Relaxed structures from a DFT study of an O vacancy near the interface of amorphous Al2O3 on amorphous InGa3Zn2O8

They can include metastable forms and reference structures, such as a clean host or a free molecule. Learned potentials proposed many of the starting structures, and made any amorphous part.

A periodic cell (Al52Ga30In10O157Zn20, charge +2), relaxed in HSE06:
269
Lattice="11 0 0 0 11 0 0 0 25.3497" pbc="T T T"
Ga 8.368 3.859 0.18
O 7.834 9.362 0.23
O 0.279 9.873 0.25
In 2.56 3.896 0.401
Zn 7.473 0.308 0.689
Zn 3.601 0.686 0.693
O 5.617 7.183 0.722
Ga 9.574 9.076 0.885
Ga 5.564 5.238 0.99
Ga 3.462 7.321 0.999
O 5.822 3.214 1.223
O 8.938 5.401 1.158
O 3.704 5.454 1.154
In 10.967 6.167 1.229
O 1.522 7.69 1.177
O 9.057 2.757 1.515
Zn 0.012 2.854 1.607
O 0.41 0.964 1.682
O 3.012 2.321 1.71
Zn 1.467 9.661 1.842
O 3.311 10.111 1.76
O 8.981 10.511 2.128
O 6.319 0.438 2.269
O 9.857 7.779 2.288
O 0.721 4.468 2.372
Ga 6.081 2.186 2.679
Zn 8.282 6.43 2.705
O 3.931 7.796 2.806
O 5.987 5.54 2.858
Ga 10.331 0.358 3.03
Zn 8.812 3.696 3.105
O 7.249 7.99 3.166
Ga 5.608 7.315 3.418
Ga 2.869 2.056 3.493
O 0.392 9.822 3.545
Ga 3.851 9.894 3.475
In 7.285 10.001 3.453
O 4.689 2.647 3.94
O 0.928 6.738 3.903
Ga 10.687 8.087 3.917
O 7.344 2.613 3.971
Zn 4.742 4.685 4
Ga 1.22 4.846 4.101
O 2.907 0.391 4.167
O 10.058 1.758 4.213
O 8.873 5.226 4.174
Zn 2.762 7.157 4.332
O 5.414 9.736 4.413
O 1.763 2.959 4.619
O 3.061 5.233 4.75
O 2.926 8.94 5.04
O 8.537 10.678 4.978
Ga 8.356 1.527 5.121
Zn 1.57 10.379 5.07
O 5.146 7.239 5.273
Ga 5.515 2.594 5.635
O 10.002 8.044 5.589
Zn 10.88 2.776 5.747
O 5.967 4.408 5.787
O 0.49 4.691 5.848
In 8.03 4.737 5.978
Ga 4.55 8.883 6
O 6.679 1.275 6.122
O 8.912 2.788 6.431
In 2.446 3.937 6.546
Zn 10.664 6.353 6.525
O 0.522 10.327 6.638
Zn 4.968 6.024 6.677
In 9.106 9.583 6.681
O 4.105 2.558 6.829
O 4.5 10.467 7.017
O 7.064 9.243 7.254
Ga 6.27 10.885 7.27
O 9.005 5.827 7.355
O 1.279 7.075 7.381
O 1.015 2.472 7.456
Ga 0.816 8.773 7.69
Zn 1.449 0.57 7.789
O 3.644 5.104 7.847
O 4.156 8.093 7.876
O 8.92 0.226 8.106
In 8.102 2.131 8.394
O 5.968 6.179 8.384
O 10.095 8.796 8.412
Ga 4.435 1.855 8.483
Zn 2.743 6.761 8.633
O 6.126 1.129 8.691
O 7.109 3.894 8.666
Ga 3.794 9.815 8.721
Ga 5.396 4.548 8.817
O 1.945 9.584 8.849
O 3.116 0.737 8.923
In 6.257 8.107 8.893
Zn 8.768 5.09 9.097
Ga 0.365 2.768 9.193
O 9.631 3.248 9.474
O 0.239 0.924 9.716
O 4.507 3.229 9.753
O 5.373 9.762 9.756
Ga 9.608 10.956 9.83
O 1.611 3.959 9.863
Ga 9.543 7.925 9.907
O 7.797 7.503 10.081
O 10.026 6.202 10.272
Zn 1.87 0.084 10.392
Zn 6.297 0.303 10.581
O 8.222 1.027 10.561
O 2.09 6.898 10.567
Ga 3.044 3.345 10.881
O 9.884 9.486 10.976
In 0.681 5.408 11.166
O 2.938 9.801 11.279
O 2.437 1.75 11.57
In 9.151 2.599 11.666
Zn 7.856 6.354 11.736
Ga 2.197 8.261 11.83
O 10.944 3.565 12.028
O 5.296 1.022 12.079
O 8.141 4.466 12.081
O 3.606 4.649 12.094
O 6.028 7.045 12.285
Zn 3.701 0.074 12.529
Ga 4.464 6.231 12.63
O 10.308 1.061 12.819
Ga 9.885 9.103 12.836
Ga 1.095 1.462 12.862
O 0.625 8.278 12.938
O 8.48 7.888 12.954
O 3.366 7.606 13.119
O 0.701 5.603 13.278
Ga 6.195 1.813 13.433
Ga 6.75 8.327 13.537
O 2.02 0.005 13.556
O 8.033 2.079 13.578
O 5.989 3.634 13.635
Zn 4.064 3.892 13.819
Al 0.104 4.028 13.785
Al 7.813 4.082 13.784
O 6.53 10.11 13.813
O 1.348 2.781 14.066
Al 0.775 7.037 14.232
O 9.737 10.018 14.424
Ga 9.404 0.923 14.563
O 9.504 3.99 14.55
O 4.455 5.797 14.557
O 7.549 5.639 14.712
Al 3.729 7.54 14.974
O 5.867 7.681 15.112
O 5.491 1.402 15.159
O 3.431 9.317 15.202
Al 2.081 10.471 15.218
O 2.14 6.669 15.281
O 10.401 7.271 15.275
Al 6.437 10.871 15.379
Al 5.961 5.844 15.544
O 3.31 3.547 15.553
Al 8.833 6.492 15.692
O 8.052 0.389 15.91
O 10.511 1.882 15.868
Al 1.333 2.434 15.855
O 0.704 4.233 15.896
Al 2.305 5.028 15.937
Al 10.031 8.984 15.907
O 2.317 0.989 16.067
O 8.378 8.216 16.096
O 0.726 9.648 16.056
Al 4.807 2.757 16.219
Al 9.821 3.57 16.374
O 5.837 4.204 16.431
O 5.782 9.788 16.578
Al 6.725 8.24 16.745
O 8.118 2.887 16.947
O 9.042 5.187 16.892
O 4.042 7.564 16.943
Al 4.132 9.328 16.868
O 6.772 6.394 17.142
Al 7.366 4.458 17.342
Al 8.028 1.224 17.486
O 2.583 5.249 17.631
O 4.365 1.997 17.697
O 2.925 10.209 17.655
O 1.574 2.569 17.783
Al 1.183 9.617 17.811
Al 2.743 1.044 17.942
Al 2.898 6.918 18.147
O 10.3 9.117 18.147
O 10.364 3.466 18.217
O 1.477 7.936 18.224
O 6.604 0.622 18.337
Al 1.231 4.302 18.438
O 9.438 0.823 18.476
O 6.954 8.529 18.482
O 0.969 0.227 18.598
Al 10.976 1.808 18.583
O 0.195 5.718 18.617
Al 7.338 6.823 18.94
Al 9.534 5.053 18.978
Al 10.827 7.432 18.976
O 7.588 4.787 19.067
O 9.08 6.855 19.089
Al 5.218 1.551 19.224
Al 6.465 10.043 19.426
Al 9.561 10.264 19.35
O 4.774 9.344 19.562
O 3.474 0.934 19.675
O 3.555 6.765 19.75
O 6.054 2.895 20.147
O 1.985 4.232 20.102
O 6.044 6.429 20.09
O 8.069 10.126 20.222
O 0.563 1.907 20.274
Al 1.084 0.155 20.491
Al 6.224 4.687 20.536
O 5.779 0.438 20.622
Al 4.987 7.831 20.59
O 2.188 9.738 20.584
O 9.873 4.686 20.69
O 0.271 7.486 20.687
Al 3.874 10.457 20.665
Al 3.042 5.493 20.841
O 10.536 10.335 20.782
Al 1.413 3.019 21.278
O 4.461 4.587 21.404
Al 6.663 1.786 21.488
Al 1.81 8.148 21.528
O 6.334 8.662 21.486
Al 0.14 5.814 21.55
O 3.689 8.201 21.849
O 1.9 6.263 21.928
Al 7.709 9.59 21.874
O 8.335 2.341 21.961
O 7.267 4.87 22.033
Al 8.946 4.197 22.141
O 1.106 0.396 22.286
O 2.784 2.428 22.271
O 0.542 4.01 22.398
O 4.012 10.916 22.48
Al 10.716 10.168 22.591
Al 4.231 3.364 22.664
O 9.181 9.05 22.712
O 7.2 0.112 22.835
O 9.871 6.014 22.779
O 5.706 2.415 22.852
Al 2.585 0.799 23.045
O 0.905 8.817 23.032
Al 6.65 5.76 23.444
O 5.093 6.414 23.413
Al 8.544 1.376 23.455
Al 9.327 7.463 23.532
Al 4.284 7.921 23.461
Al 5.472 10.819 23.517
O 10.034 0.472 23.865
O 9.347 3.723 23.916
O 7.656 7.11 24.022
Al 0.107 3.962 24.06
O 5.473 9.143 24.101
O 4.127 3.467 24.425
O 2.974 8.016 24.64
O 2.19 0.52 24.7
Al 5.776 2.595 24.775
O 6.698 4.578 24.824
Al 1.136 8.366 24.768
O 5.215 0.844 24.939
O 7.583 1.923 24.855
O 0.623 2.579 25.029
O 0.976 5.133 25.032
O 10.337 7.684 24.979
Al 6.639 8.183 25.037
Al 0.468 0.731 25.179

A periodic cell (Al52Ga30In10O157Zn20, charge +2), relaxed in HSE06:
269
Lattice="11 0 0 0 11 0 0 0 25.3497" pbc="T T T"
Ga 8.375 3.843 0.156
O 7.832 9.368 0.234
O 0.282 9.875 0.247
In 2.568 3.902 0.389
Zn 7.462 0.318 0.686
Zn 3.606 0.697 0.695
O 5.636 7.178 0.744
Ga 9.575 9.085 0.878
Ga 5.571 5.236 0.99
Ga 3.456 7.319 1.004
O 8.938 5.387 1.137
O 5.822 3.221 1.226
O 3.708 5.455 1.158
In 10.963 6.171 1.22
O 1.52 7.693 1.179
O 9.089 2.735 1.474
Zn 0.043 2.854 1.587
O 0.425 0.963 1.677
O 3.007 2.333 1.712
Zn 1.467 9.666 1.842
O 3.309 10.125 1.768
O 8.986 10.513 2.131
O 6.336 0.466 2.284
O 9.852 7.786 2.279
O 0.709 4.477 2.369
Ga 6.088 2.212 2.696
Zn 8.276 6.444 2.659
O 3.925 7.799 2.808
O 5.979 5.535 2.867
Ga 10.337 0.367 3.021
Zn 8.855 3.695 3.045
O 7.247 7.992 3.165
Ga 5.605 7.314 3.404
In 7.287 10.004 3.446
Ga 2.856 2.067 3.494
O 0.391 9.829 3.548
Ga 3.843 9.914 3.481
O 4.679 2.653 3.947
O 0.918 6.755 3.896
Ga 10.671 8.097 3.915
O 7.37 2.666 3.963
Zn 4.705 4.695 3.988
Ga 1.192 4.868 4.097
O 8.92 5.235 4.098
O 2.894 0.406 4.178
O 10.047 1.752 4.213
Zn 2.747 7.175 4.332
O 5.412 9.758 4.406
O 1.748 2.976 4.617
O 3.036 5.252 4.759
O 2.93 8.953 5.047
O 8.505 10.681 4.996
Ga 8.332 1.528 5.114
Zn 1.562 10.383 5.08
O 5.164 7.261 5.272
O 9.993 8.066 5.591
Ga 5.461 2.611 5.663
Zn 10.849 2.785 5.741
O 5.922 4.429 5.766
O 0.444 4.704 5.834
In 8.005 4.684 5.827
Ga 4.571 8.908 5.987
O 6.637 1.29 6.093
O 8.884 2.789 6.42
In 2.393 3.955 6.541
Zn 10.599 6.354 6.53
Zn 4.96 6.052 6.669
In 9.074 9.584 6.698
O 0.514 10.329 6.652
O 4.067 2.595 6.865
O 4.5 10.474 7.026
O 8.883 5.83 7.234
O 7.027 9.246 7.263
Ga 6.275 10.913 7.274
O 1.233 7.053 7.383
O 0.971 2.511 7.46
Ga 0.793 8.764 7.682
Zn 1.361 0.607 7.802
O 3.599 5.144 7.824
O 4.161 8.086 7.869
O 8.852 0.243 8.111
In 8.086 2.205 8.414
O 10.072 8.761 8.4
Ga 4.383 1.808 8.491
O 5.923 6.159 8.46
O 6.916 3.871 8.584
O 6.093 1.138 8.693
Zn 2.691 6.808 8.658
Ga 3.754 9.815 8.71
Ga 5.195 4.508 8.76
Zn 7.93 5.58 8.836
O 3.049 0.692 8.892
In 6.182 8.147 8.909
O 1.931 9.481 8.89
Ga 0.302 2.803 9.2
O 9.579 3.204 9.524
O 0.221 0.91 9.671
O 4.399 3.187 9.749
Ga 9.551 0.019 9.841
O 5.322 9.778 9.786
O 1.563 3.985 9.868
O 7.826 7.338 9.866
Ga 9.564 7.968 9.948
Zn 1.818 0.046 10.391
Zn 6.266 0.335 10.594
O 8.162 1.047 10.585
O 2.12 6.88 10.582
O 10.004 6.424 10.731
Ga 2.975 3.346 10.907
O 9.809 9.544 10.978
In 0.676 5.424 11.213
O 2.915 9.809 11.296
O 2.389 1.734 11.556
In 9.145 2.636 11.651
Zn 8.099 6.324 11.785
Ga 2.22 8.247 11.842
O 5.265 1.038 12.095
O 10.958 3.567 12.059
O 8.122 4.429 12.125
O 3.619 4.644 12.088
O 6.101 7.021 12.243
Zn 3.669 0.091 12.535
Ga 4.529 6.219 12.61
O 10.285 1.062 12.805
Ga 9.91 9.118 12.835
Ga 1.066 1.466 12.866
O 8.492 7.923 12.938
O 0.65 8.287 12.959
O 3.424 7.6 13.101
O 0.744 5.588 13.328
Ga 6.189 1.808 13.445
Ga 6.753 8.317 13.511
O 1.994 0.01 13.563
O 8.024 2.069 13.61
O 5.982 3.624 13.675
Zn 4.056 3.897 13.818
Al 0.114 4.024 13.813
Al 7.811 4.053 13.821
O 6.532 10.101 13.806
O 1.354 2.768 14.082
Al 0.785 7.04 14.252
O 9.753 10.023 14.428
O 4.478 5.791 14.544
Ga 9.398 0.924 14.561
O 9.512 3.979 14.574
O 7.566 5.63 14.728
Al 3.753 7.533 14.954
O 5.877 7.676 15.1
O 5.491 1.387 15.17
O 3.427 9.312 15.19
Al 2.074 10.466 15.216
O 2.163 6.677 15.287
O 10.405 7.267 15.289
Al 6.444 10.862 15.372
Al 5.972 5.837 15.543
O 3.316 3.548 15.557
Al 8.838 6.487 15.716
O 8.057 0.373 15.916
O 10.516 1.871 15.878
Al 1.34 2.424 15.866
O 0.713 4.226 15.915
Al 2.311 5.029 15.938
Al 10.034 8.984 15.908
O 2.324 0.977 16.076
O 8.384 8.216 16.101
O 0.731 9.64 16.066
Al 4.813 2.755 16.218
Al 9.829 3.559 16.387
O 5.842 4.204 16.443
O 5.783 9.784 16.574
Al 6.726 8.239 16.738
Al 4.132 9.325 16.847
O 9.05 5.179 16.912
O 4.062 7.563 16.94
O 8.123 2.881 16.952
O 6.784 6.395 17.142
Al 7.37 4.451 17.35
Al 8.037 1.215 17.485
O 2.593 5.25 17.632
O 4.37 1.996 17.698
O 2.939 10.197 17.666
O 1.581 2.56 17.79
Al 1.193 9.61 17.818
Al 2.752 1.035 17.945
Al 2.916 6.918 18.145
O 10.37 3.457 18.225
O 1.488 7.928 18.227
O 10.309 9.111 18.159
O 6.609 0.622 18.335
Al 1.24 4.298 18.434
O 9.441 0.813 18.485
O 6.96 8.533 18.475
O 0.979 0.22 18.603
Al 10.982 1.798 18.587
O 0.202 5.712 18.623
Al 7.345 6.829 18.936
Al 9.54 5.05 18.976
Al 10.836 7.427 18.978
O 7.59 4.784 19.073
O 9.086 6.852 19.09
Al 5.221 1.554 19.225
Al 6.473 10.055 19.405
Al 9.56 10.252 19.359
O 4.799 9.342 19.592
O 3.484 0.93 19.678
O 3.566 6.767 19.751
O 6.053 2.9 20.147
O 1.999 4.226 20.097
O 6.054 6.433 20.089
O 8.064 10.102 20.228
O 0.57 1.901 20.28
Al 1.088 0.149 20.495
Al 6.232 4.691 20.532
O 5.793 0.442 20.623
Al 5 7.829 20.609
O 2.196 9.735 20.589
O 9.875 4.684 20.691
O 0.275 7.486 20.69
Al 3.883 10.455 20.671
Al 3.047 5.493 20.836
O 10.538 10.334 20.788
Al 1.425 3.017 21.272
O 4.468 4.594 21.408
Al 6.663 1.791 21.484
Al 0.145 5.811 21.549
Al 1.817 8.143 21.53
O 6.337 8.624 21.549
O 1.905 6.259 21.924
O 3.691 8.193 21.859
Al 7.706 9.577 21.884
O 8.335 2.335 21.956
O 7.271 4.871 22.034
Al 8.945 4.191 22.133
O 1.112 0.388 22.292
O 2.794 2.423 22.268
O 0.56 4.013 22.391
O 4.023 10.913 22.485
Al 10.72 10.162 22.593
Al 4.237 3.365 22.659
O 9.187 9.046 22.717
O 7.205 0.101 22.846
O 9.881 6.01 22.784
O 5.709 2.415 22.852
Al 2.593 0.796 23.045
O 0.91 8.812 23.034
Al 8.546 1.367 23.449
Al 6.654 5.761 23.444
O 5.095 6.412 23.443
Al 9.332 7.458 23.532
Al 4.29 7.921 23.469
Al 5.479 10.814 23.527
O 10.039 0.471 23.865
O 9.358 3.712 23.899
Al 0.116 3.963 24.049
O 7.663 7.106 24.032
O 5.466 9.145 24.128
O 4.132 3.467 24.422
O 2.977 8.014 24.647
O 2.2 0.517 24.701
O 7.586 1.929 24.846
Al 5.781 2.601 24.771
O 6.701 4.568 24.817
Al 1.139 8.366 24.769
O 5.226 0.847 24.947
O 0.641 2.578 25.014
O 0.979 5.134 25.029
O 10.34 7.685 24.98
Al 6.643 8.18 25.043
Al 0.476 0.73 25.169

A periodic cell (Al52Ga30In10O157Zn20, charge +1, net moment 1 μB), relaxed in HSE06:
269
Lattice="11 0 0 0 11 0 0 0 25.3497" pbc="T T T"
Ga 8.365 3.879 0.167
O 7.832 9.36 0.226
O 0.277 9.875 0.258
In 2.557 3.896 0.403
Zn 7.465 0.307 0.686
Zn 3.591 0.661 0.689
O 5.601 7.185 0.691
Ga 9.57 9.081 0.886
Ga 5.563 5.253 0.996
Ga 3.475 7.328 1.008
O 8.933 5.432 1.109
O 3.701 5.453 1.149
O 5.804 3.212 1.214
In 10.96 6.178 1.206
O 1.522 7.691 1.179
O 9.047 2.776 1.496
Zn 10.997 2.853 1.588
O 0.383 0.964 1.697
O 2.986 2.298 1.695
O 3.298 10.085 1.762
Zn 1.448 9.655 1.862
O 8.971 10.523 2.12
O 6.293 0.407 2.262
O 0.705 4.474 2.33
O 9.852 7.79 2.285
Ga 6.058 2.163 2.657
Zn 8.257 6.403 2.671
O 3.946 7.779 2.823
O 5.987 5.559 2.857
Ga 10.3 0.369 3.06
Zn 8.816 3.637 3.134
O 7.264 7.964 3.189
In 7.287 9.985 3.448
Ga 2.847 2.023 3.482
Ga 5.616 7.326 3.53
Ga 3.855 9.835 3.476
O 0.374 9.833 3.567
O 4.662 2.626 3.903
O 7.324 2.582 3.936
O 0.896 6.745 3.907
Ga 10.658 8.091 3.929
Zn 4.73 4.663 3.956
Ga 1.181 4.837 4.059
O 8.858 5.215 4.143
O 2.932 0.354 4.163
O 10 1.806 4.213
Zn 2.749 7.122 4.321
O 5.426 9.59 4.387
O 1.708 2.922 4.581
O 3.019 5.196 4.626
O 8.582 10.681 4.935
Ga 8.297 1.522 5.142
O 2.939 8.89 5.069
Zn 1.597 10.339 5.077
O 5.145 7.128 5.361
Ga 5.475 2.539 5.603
O 9.998 8.066 5.62
Zn 10.808 2.784 5.765
O 5.981 4.333 5.751
O 0.418 4.689 5.787
O 6.609 1.174 6.018
In 8.013 4.786 5.953
Ga 4.565 8.793 6.045
O 8.809 2.809 6.46
In 2.379 3.91 6.477
Zn 10.672 6.358 6.543
Zn 4.917 5.77 6.736
In 9.113 9.626 6.678
O 0.571 10.368 6.662
O 4.046 2.525 6.76
O 4.539 10.418 7.001
O 7.1 9.231 7.251
Ga 6.294 10.885 7.317
O 0.992 2.458 7.422
O 9.013 5.8 7.366
O 1.17 7.147 7.507
Zn 1.583 0.61 7.75
O 3.371 5.169 7.694
Ga 0.806 8.861 7.765
O 4.202 8.084 7.936
O 8.873 0.295 8.046
O 5.979 6.059 8.324
Ga 4.467 2.002 8.454
In 8.134 2.221 8.489
O 10.088 9.002 8.534
O 6.155 1.234 8.641
Zn 2.763 6.763 8.57
Ga 3.879 9.829 8.727
In 6.304 8.012 8.832
O 3.209 0.776 8.909
O 2.024 9.594 8.885
Ga 0.43 2.726 9.192
Zn 8.911 5.17 9.181
O 7.311 3.949 9.257
O 9.744 3.262 9.501
Ga 5.725 4.762 9.583
O 0.276 0.872 9.681
O 5.518 9.777 9.683
Ga 9.635 10.909 9.741
O 4.525 3.299 9.756
O 1.651 3.916 9.886
O 7.891 7.298 9.979
Ga 9.595 7.935 9.963
O 10.326 6.289 10.188
Zn 1.931 0.067 10.368
O 8.277 1.035 10.529
Zn 6.349 0.344 10.558
O 2.512 6.866 10.746
Ga 3.077 3.28 10.892
O 9.805 9.489 11.029
In 0.815 5.365 11.228
O 3.023 9.803 11.309
O 2.437 1.691 11.557
In 9.177 2.636 11.66
Zn 7.699 6.329 11.742
Ga 4.155 6.38 11.838
O 5.329 1.079 12.05
Ga 2.216 8.363 12.001
O 10.965 3.59 12.084
O 8.186 4.511 12.128
O 3.467 4.618 12.115
O 5.87 7.058 12.161
Zn 3.721 0.147 12.538
O 10.291 1.07 12.825
Ga 1.078 1.455 12.853
O 8.362 7.865 12.928
Ga 9.782 9.078 12.867
O 0.587 8.287 12.952
O 3.397 7.503 13.147
O 0.756 5.633 13.307
Ga 6.194 1.884 13.421
Ga 6.596 8.277 13.475
O 2.001 10.977 13.526
O 8.038 2.134 13.585
O 5.997 3.695 13.663
Zn 4.123 4.115 13.83
Al 7.839 4.107 13.816
O 6.475 10.066 13.765
Al 0.169 4.059 13.858
O 1.375 2.762 14.039
Al 0.744 7.058 14.283
O 9.699 10.015 14.436
Ga 9.436 0.951 14.572
O 9.537 4.05 14.585
O 7.487 5.62 14.768
Al 3.727 7.515 14.967
O 5.512 1.379 15.118
O 4.19 5.707 15.055
O 5.773 7.605 15.067
O 3.416 9.323 15.168
Al 2.051 10.464 15.193
O 10.323 7.285 15.26
Al 6.456 10.848 15.317
O 2.068 6.82 15.37
O 3.307 3.427 15.539
Al 5.881 5.786 15.629
Al 8.778 6.49 15.708
Al 1.491 2.51 15.824
O 0.835 4.291 15.842
O 8.055 0.392 15.883
O 10.55 1.916 15.859
Al 2.528 5.125 15.88
Al 9.979 8.986 15.931
O 0.699 9.646 16.044
O 2.314 0.961 16.061
O 8.311 8.211 16.105
Al 4.811 2.699 16.194
Al 9.846 3.573 16.373
O 5.855 4.123 16.479
O 5.782 9.79 16.528
Al 6.649 8.214 16.74
Al 4.12 9.371 16.815
O 9.033 5.19 16.916
O 8.155 2.874 16.951
O 4.08 7.638 17.006
O 6.728 6.378 17.165
Al 7.376 4.421 17.359
Al 8.034 1.21 17.467
O 2.637 5.287 17.621
O 4.381 1.938 17.678
O 2.928 10.209 17.666
O 1.614 2.58 17.771
Al 1.181 9.625 17.786
Al 2.748 1.036 17.932
O 10.274 9.123 18.117
O 10.402 3.485 18.187
Al 2.912 6.962 18.15
O 1.472 7.962 18.249
O 6.617 0.611 18.332
Al 1.267 4.337 18.368
O 9.447 0.828 18.461
Al 0.001 1.818 18.536
O 6.923 8.527 18.473
O 0.969 0.227 18.583
O 0.203 5.737 18.596
Al 7.33 6.827 18.936
Al 9.547 5.067 18.953
Al 10.827 7.442 18.968
O 7.591 4.784 19.076
O 9.075 6.865 19.083
Al 5.221 1.544 19.219
Al 9.556 10.27 19.337
Al 6.465 10.047 19.41
O 4.785 9.358 19.602
O 3.473 0.94 19.681
O 3.55 6.792 19.766
O 6.049 2.901 20.135
O 1.979 4.25 20.073
O 6.043 6.432 20.094
O 0.561 1.911 20.247
O 8.066 10.106 20.213
Al 1.077 0.164 20.477
Al 6.225 4.691 20.527
O 5.795 0.45 20.622
Al 4.988 7.837 20.606
O 2.18 9.747 20.589
O 9.872 4.695 20.672
O 0.264 7.493 20.685
Al 3.862 10.462 20.671
Al 3.036 5.498 20.825
O 10.531 10.337 20.77
Al 1.408 3.032 21.242
O 4.454 4.587 21.392
Al 6.661 1.801 21.479
Al 0.137 5.818 21.534
Al 1.81 8.151 21.523
O 6.339 8.637 21.526
O 1.895 6.263 21.92
O 3.681 8.216 21.862
Al 7.707 9.586 21.872
O 8.334 2.341 21.956
O 7.266 4.868 22.029
Al 8.95 4.204 22.128
O 1.092 0.407 22.275
O 2.771 2.437 22.255
O 0.531 4.005 22.379
O 4.006 10.933 22.479
Al 10.715 10.171 22.581
Al 4.221 3.367 22.652
O 9.184 9.052 22.706
O 7.2 0.106 22.838
O 5.7 2.421 22.845
O 9.867 6.015 22.767
Al 2.571 0.81 23.037
O 0.907 8.825 23.031
Al 6.645 5.764 23.435
O 5.088 6.415 23.392
Al 8.537 1.373 23.452
Al 9.326 7.464 23.525
Al 4.282 7.923 23.465
Al 5.468 10.824 23.511
O 10.027 0.468 23.865
O 9.345 3.724 23.904
Al 0.108 3.952 24.045
O 7.654 7.112 24.015
O 5.464 9.152 24.106
O 4.114 3.464 24.414
O 2.974 8.017 24.646
O 2.178 0.513 24.692
O 7.573 1.921 24.849
Al 5.765 2.599 24.769
O 6.688 4.582 24.82
Al 1.141 8.374 24.768
O 5.204 0.847 24.934
O 0.613 2.569 25.019
O 0.976 5.127 25.013
O 10.34 7.691 24.969
Al 6.637 8.187 25.027
Al 0.459 0.726 25.184
